Monoclinic K3NaH2O2Cl2 from first principles

This crystal was derived from K2HOCl (P21/m; itself a constructed crystal) by replacing 25% of the K by Na in an ordered pattern.

Method
Our DFT code relaxed the cell in r2SCAN, with our DFT code's soft PAW datasets, plane waves to 500 eV, Gaussian smearing of 0.02 eV. That geometry also served for the hybrid HSE06 (our DFT code). A copy was also relaxed with PBEsol (our DFT code).

Computing times, on virtual CPUs of a shared AMD EPYC server
Method | k-points | One run
r2SCAN (our DFT code) | 5×7×4 | 1.7 min on 1 CPU
PBEsol (our DFT code) | 5×7×4 | 57 s on 1 CPU
r2SCAN+D3(BJ) (our DFT code) | 5×7×4 | 42 s on 1 CPU
DSH (VASP) | 3×4×2 | not given
HSE06 (our DFT code) | 3×4×2 | 70 s on 1 CPU
HSE06+BSE (VASP) | 4×6×3 | not given
One run is the wall time to compute the 10-atom cell from scratch, at fixed geometry with those k-points, plus any analysis of its bands, orbitals and charges, which differs between methods. One run of DSH (VASP) leaves out the run for its permittivity. Semilocal runs correct the energies, forces and stresses of HSE06 (our DFT code) for a coarse k-mesh, and a single run's time leaves them out. The time of a method with +BSE in its name includes its semilocal bands and screening, but not the run whose gap it borrows.

The HSE06 k-mesh is coarse, which can put its gap about 0.05 eV off.

Structure
The crystal is monoclinic (Pm). Its primitive cell in POSCAR format:
K3NaH2O2Cl2
1.0
-1.8035 0 -6.0187
0 4.0409 0
8.0724 0 -0.1449
H O Cl Na K
2 2 2 1 3
Direct
0.6562 0.75 0.2972
0.3566 0.25 0.6872
0.8151 0.75 0.3377
0.1981 0.25 0.642
0.6922 0.75 0.8168
0.3169 0.25 0.2089
0.1754 0.75 0.4587
0.7685 0.25 0.5453
0.2194 0.75 0.8865
0.8017 0.25 0.1197

Stability
At 0 K, r2SCAN finds no imaginary vibration at the zone centre, though PBEsol finds almost no stiffness against one strain. Its r2SCAN energy of mixing from K2HOCl and Na2HOCl in the P21/m structure is +12 meV/atom.

Properties
Property | Method and value
Band gap (eV) | r2SCAN gives 4.43, HSE06 gives 5.43, PBEsol gives 3.74
Formation energy (eV/atom) | r2SCAN gives −1.726, PBEsol gives −1.593
Volume per atom (Å³) | r2SCAN gives 19.74, PBEsol gives 19.36
Mean static permittivity | r2SCAN gives 6.9, PBEsol gives 8.6

In r2SCAN the gap is direct; the valence edge is mainly O p. The hybrid DSH in the program VASP disagrees on the band gap, giving 8.35 eV. Local-orbital LDA in the program SIESTA disagrees on the volume per atom, giving 17.77 Å³. Local-orbital PBEsol in the program CP2K has no result, as its relaxation didn't settle in 14 steps. Excitons were added by the Bethe-Salpeter equation (HSE06+BSE, in VASP), on PBEsol bands moved rigidly to the gap of HSE06. In tests, such excitons' binding energies lay up to 35% above those of published calculations. The ions are held still. In a polar crystal their screening weakens the real binding, at times severalfold if it is well under 1 eV. The equation's k-mesh and limited bands can put its refractive index 5% off, or 10% near the absorption edge. HSE06's gap is often 1 to 3 eV too narrow in a wide-gap crystal, and about 1 eV in a thin film, which puts the excitons too low by as much, and an index up to 15% too high. In HSE06+BSE, the lowest direct exciton's binding energy is 1.25 eV, the lowest bright exciton's energy is 4.18 eV and the mean refractive index at 589 nm is 1.69. The binding energy counts from the smallest direct gap, and that exciton is bright.